Relaxed surfaces of KW3Te3 (P63/m)

Miller indices refer to the conventional cell with roughly a = 9.7 Å, c = 4.5 Å. A slab's termination, or an adsorbate's site, needn't be the most stable one. Unless it was free, the lattice is the bulk crystal's, which may come from another functional.

A (10-10) slab (4 K, 12 Te and 12 W atoms), relaxed in r2SCAN+rVV10:
28
Lattice="4.5531 0 0 0 9.7156 0 0 0 30.158" pbc="T T F"
Te 1.138 3.644 7.775
Te 3.415 6.905 8.259
K 1.138 9.7 8.272
W 3.415 4.283 9.424
W 1.138 5.801 9.661
Te 3.415 1.567 10.379
W 1.138 3.331 10.614
W 3.415 6.356 11.085
Te 1.138 8.107 11.391
W 3.415 3.886 12.045
W 1.138 5.393 12.279
Te 1.138 2.776 13.436
K 3.415 9.708 13.696
Te 3.415 6.043 13.939
Te 1.138 8.531 16.219
K 1.138 4.865 16.462
Te 3.415 2.082 16.722
W 3.415 9.18 17.879
W 1.138 0.972 18.113
Te 3.415 6.467 18.767
W 1.138 8.217 19.073
W 3.415 1.527 19.544
Te 1.138 3.291 19.779
W 3.415 8.773 20.497
W 1.138 0.574 20.734
K 3.415 4.874 21.886
Te 1.138 7.668 21.899
Te 3.415 1.214 22.383

A (21-30) slab (8 K, 24 Te and 24 W atoms), relaxed in r2SCAN+rVV10:
56
Lattice="4.5531 0 0 0 25.705 0 0 0 31.3156" pbc="T T F"
Te 1.138 17.525 7.788
Te 3.415 14.294 8.388
W 3.415 16.957 9.425
W 1.138 15.455 9.72
K 3.415 11.058 10.064
Te 3.415 19.712 10.229
W 1.138 17.962 10.585
Te 1.138 8.447 11.017
W 3.415 14.961 11.163
Te 1.138 13.217 11.543
Te 3.415 5.216 11.622
W 3.415 17.465 12.029
K 1.138 21.773 12.018
W 1.138 15.963 12.318
W 3.415 7.863 12.71
W 1.138 6.356 12.981
K 3.415 1.958 13.171
Te 1.138 18.604 13.402
Te 3.415 10.597 13.587
W 1.138 8.842 13.873
Te 3.415 15.384 14.004
Te 1.138 24.984 13.983
W 3.415 5.837 14.419
Te 1.138 4.084 14.726
Te 3.415 21.725 14.651
K 1.138 12.887 15.173
W 3.415 8.319 15.319
W 1.138 6.822 15.595
W 3.415 24.392 15.721
W 1.138 22.894 15.996
K 3.415 18.326 16.143
Te 3.415 1.424 16.59
Te 1.138 9.489 16.665
W 1.138 25.376 16.897
Te 3.415 6.229 17.332
Te 1.138 15.829 17.311
W 3.415 22.371 17.442
Te 1.138 20.616 17.729
Te 3.415 12.609 17.913
K 1.138 3.55 18.145
W 3.415 24.857 18.334
W 1.138 23.351 18.605
W 3.415 15.251 18.998
K 3.415 9.44 19.297
W 1.138 13.749 19.287
Te 1.138 0.293 19.693
Te 3.415 17.997 19.772
W 1.138 16.252 20.153
Te 3.415 22.766 20.299
W 3.415 13.251 20.731
Te 1.138 11.501 21.087
K 1.138 20.155 21.252
W 3.415 15.758 21.596
W 1.138 14.256 21.891
Te 1.138 16.919 22.928
Te 3.415 13.688 23.527

A (12-30) slab (8 K, 24 Te and 24 W atoms), relaxed in r2SCAN+rVV10:
56
Lattice="4.5531 0 0 0 25.705 0 0 0 31.7141" pbc="T T F"
Te 1.138 18.302 7.813
Te 3.415 21.209 9.331
Te 3.415 15.487 9.512
W 3.415 18.348 9.544
W 1.138 17.045 10.35
W 1.138 19.696 10.276
K 1.138 23.805 10.269
Te 1.138 1.705 11.024
W 3.415 19.739 11.803
W 3.415 17.092 11.875
K 3.415 13.069 12.232
Te 3.415 4.622 12.538
W 1.138 18.436 12.603
Te 1.138 21.289 12.686
W 3.415 1.768 12.798
Te 1.138 15.592 12.844
Te 3.415 24.599 12.806
K 1.138 7.209 13.387
W 1.138 3.122 13.513
W 1.138 0.486 13.611
Te 1.138 10.864 14.022
Te 3.415 18.489 14.385
W 3.415 3.188 15.044
W 3.415 0.546 15.143
K 3.415 22 15.365
Te 3.415 13.826 15.642
Te 3.415 8.092 15.833
W 1.138 1.893 15.863
Te 1.138 4.76 15.881
W 3.415 10.959 15.852
Te 1.138 24.731 16.072
K 1.138 16.557 16.349
W 1.138 12.307 16.571
W 1.138 9.665 16.67
Te 1.138 20.068 17.329
Te 3.415 1.989 17.692
W 3.415 12.367 18.104
W 3.415 9.73 18.201
K 3.415 5.644 18.327
W 1.138 11.085 18.916
Te 1.138 13.958 18.909
Te 3.415 22.965 18.87
Te 3.415 17.268 19.028
W 3.415 20.121 19.111
Te 1.138 8.23 19.176
K 1.138 25.488 19.482
W 1.138 21.466 19.84
W 1.138 18.818 19.911
Te 3.415 11.148 20.69
K 3.415 14.752 21.445
W 3.415 18.861 21.438
W 3.415 21.512 21.365
W 1.138 20.21 22.17
Te 1.138 23.071 22.202
Te 1.138 17.349 22.383
Te 3.415 20.256 23.901

A (11-20) slab (6 K, 18 Te and 18 W atoms), relaxed in r2SCAN+rVV10:
42
Lattice="4.5531 0 0 0 16.8279 0 0 0 31.8076" pbc="T T F"
Te 1.138 8.89 7.821
Te 3.415 5.819 8.99
W 3.415 8.626 9.533
Te 3.415 11.48 9.83
W 1.138 7.201 10.093
W 1.138 9.823 10.493
K 3.415 2.955 11.224
K 1.138 13.833 11.227
W 3.415 6.975 11.601
W 3.415 9.593 12.003
Te 1.138 5.327 12.29
Te 1.138 0.49 12.563
W 1.138 8.167 12.558
Te 1.138 10.959 13.151
Te 3.415 14.244 13.837
Te 3.415 7.901 14.321
W 3.415 0.238 14.38
Te 3.415 3.085 14.739
W 1.138 15.649 14.935
W 1.138 1.415 15.353
K 1.138 5.64 15.907
K 3.415 11.188 15.901
W 3.415 15.413 16.454
W 3.415 1.179 16.872
Te 1.138 13.743 17.069
W 1.138 16.59 17.428
Te 1.138 8.927 17.487
Te 1.138 2.584 17.97
Te 3.415 5.869 18.656
W 3.415 8.661 19.25
Te 3.415 16.337 19.244
Te 3.415 11.501 19.518
W 1.138 7.235 19.804
W 1.138 9.853 20.206
K 3.415 2.995 20.581
K 1.138 13.873 20.583
W 3.415 7.005 21.314
W 3.415 9.627 21.715
Te 1.138 5.348 21.978
W 1.138 8.202 22.275
Te 1.138 11.009 22.818
Te 3.415 7.938 23.986

A (32-50) slab (12 K, 36 Te and 36 W atoms), relaxed in r2SCAN+rVV10:
84
Lattice="4.5531 0 0 0 42.3492 0 0 0 31.5794" pbc="T T F"
Te 1.138 34.282 7.8
Te 3.415 31.095 8.603
W 3.415 33.819 9.47
Te 1.138 8.572 9.84
W 1.138 32.341 9.859
Te 3.415 36.623 10.095
K 3.415 28.012 10.467
W 1.138 34.897 10.563
Te 3.415 5.407 10.678
W 3.415 31.938 11.334
W 3.415 8.133 11.515
Te 1.138 25.425 11.628
K 1.138 38.749 11.743
Te 1.138 30.221 11.831
W 1.138 6.661 11.923
W 3.415 34.495 12.038
Te 3.415 10.934 12.104
W 1.138 33.012 12.425
K 3.415 2.32 12.479
Te 3.415 22.243 12.463
W 1.138 9.221 12.592
W 3.415 24.965 13.349
Te 1.138 35.714 13.345
W 3.415 6.274 13.404
Te 1.138 42.073 13.51
K 1.138 13.16 13.648
W 1.138 23.481 13.728
Te 1.138 4.562 13.875
Te 3.415 27.75 14.026
W 3.415 8.839 14.077
Te 3.415 32.544 14.144
K 3.415 19.101 14.267
W 1.138 26.03 14.437
Te 3.415 38.881 14.409
W 1.138 7.362 14.487
W 3.415 23.069 15.202
Te 1.138 10.093 15.337
Te 1.138 16.482 15.315
W 3.415 41.612 15.279
K 1.138 30.173 15.483
Te 1.138 21.349 15.639
W 1.138 40.136 15.662
Te 3.415 2.054 15.941
W 3.415 25.616 15.917
K 3.415 35.579 16.097
Te 3.415 13.31 16.243
Te 3.415 6.922 16.264
W 1.138 24.141 16.301
W 1.138 0.334 16.378
W 3.415 16.041 17.093
W 3.415 39.722 17.142
Te 1.138 26.872 17.17
K 1.138 4.302 17.313
Te 1.138 33.209 17.435
W 1.138 14.565 17.502
Te 1.138 38.003 17.554
Te 3.415 18.842 17.705
K 3.415 10.244 17.931
W 3.415 42.272 17.852
Te 3.415 23.68 18.069
W 1.138 17.129 18.176
Te 3.415 30.039 18.234
W 1.138 40.787 18.231
W 3.415 14.182 18.987
Te 1.138 1.16 19.117
K 1.138 21.084 19.1
W 3.415 32.74 19.155
Te 1.138 12.469 19.475
W 1.138 31.258 19.541
W 3.415 16.743 19.656
Te 3.415 35.532 19.749
K 3.415 27.004 19.836
Te 3.415 40.328 19.952
W 1.138 15.27 20.065
W 1.138 33.814 20.246
Te 1.138 17.996 20.902
W 3.415 30.855 21.016
K 1.138 37.741 21.112
Te 1.138 29.129 21.485
Te 3.415 14.831 21.74
W 3.415 33.412 21.72
W 1.138 31.934 22.11
Te 1.138 34.657 22.976
Te 3.415 31.47 23.779

A (32-50) slab (12 K, 36 Te and 36 W atoms), relaxed in r2SCAN+rVV10:
84
Lattice="4.5531 0 0 0 42.3492 0 0 0 31.5794" pbc="T T F"
Te 1.138 34.225 7.801
Te 3.415 31.046 8.628
W 3.415 33.775 9.473
Te 1.138 8.625 9.82
W 1.138 32.298 9.874
Te 3.415 36.58 10.08
K 3.415 27.939 10.531
Te 3.415 5.45 10.635
W 1.138 34.86 10.559
W 3.415 31.908 11.349
W 3.415 8.173 11.495
Te 1.138 25.403 11.672
K 1.138 38.763 11.718
W 1.138 6.696 11.893
Te 1.138 30.196 11.852
W 3.415 34.466 12.035
Te 3.415 10.975 12.097
K 3.415 2.345 12.428
W 1.138 32.989 12.43
Te 3.415 22.226 12.514
W 1.138 9.253 12.579
Te 1.138 35.7 13.325
W 3.415 6.298 13.367
W 3.415 24.947 13.404
Te 1.138 42.093 13.448
K 1.138 13.182 13.657
Te 1.138 4.575 13.824
W 1.138 23.464 13.785
W 3.415 8.858 14.056
Te 3.415 27.739 14.077
Te 3.415 32.533 14.154
K 3.415 19.094 14.315
Te 3.415 38.892 14.351
W 1.138 7.378 14.452
W 1.138 26.009 14.492
W 3.415 41.63 15.222
Te 1.138 10.106 15.327
W 3.415 23.053 15.257
Te 1.138 16.477 15.35
K 1.138 30.133 15.501
W 1.138 40.157 15.607
Te 1.138 21.329 15.694
Te 3.415 2.074 15.885
W 3.415 25.596 15.973
K 3.415 35.62 16.079
Te 3.415 6.926 16.229
W 1.138 0.35 16.322
Te 3.415 13.298 16.253
W 1.138 24.122 16.357
W 3.415 16.025 17.128
W 3.415 39.744 17.088
Te 1.138 26.86 17.228
K 1.138 4.309 17.265
Te 1.138 33.22 17.426
W 1.138 14.545 17.524
Te 1.138 38.014 17.502
Te 3.415 18.828 17.755
W 3.415 42.288 17.794
K 3.415 10.222 17.922
Te 3.415 23.66 18.131
W 1.138 17.105 18.213
W 1.138 40.806 18.175
Te 3.415 30.053 18.255
W 3.415 14.15 19.001
Te 1.138 1.178 19.065
W 3.415 32.764 19.149
K 1.138 21.059 19.151
Te 1.138 12.429 19.483
W 1.138 31.286 19.544
W 3.415 16.707 19.687
Te 3.415 35.557 19.727
K 3.415 26.99 19.862
Te 3.415 40.349 19.908
W 1.138 15.231 20.084
W 1.138 33.844 20.23
Te 1.138 17.954 20.944
W 3.415 30.893 21.02
K 1.138 37.814 21.048
Te 1.138 29.173 21.5
W 3.415 33.454 21.705
Te 3.415 14.779 21.76
W 1.138 31.978 22.106
Te 1.138 34.707 22.952
Te 3.415 31.527 23.779
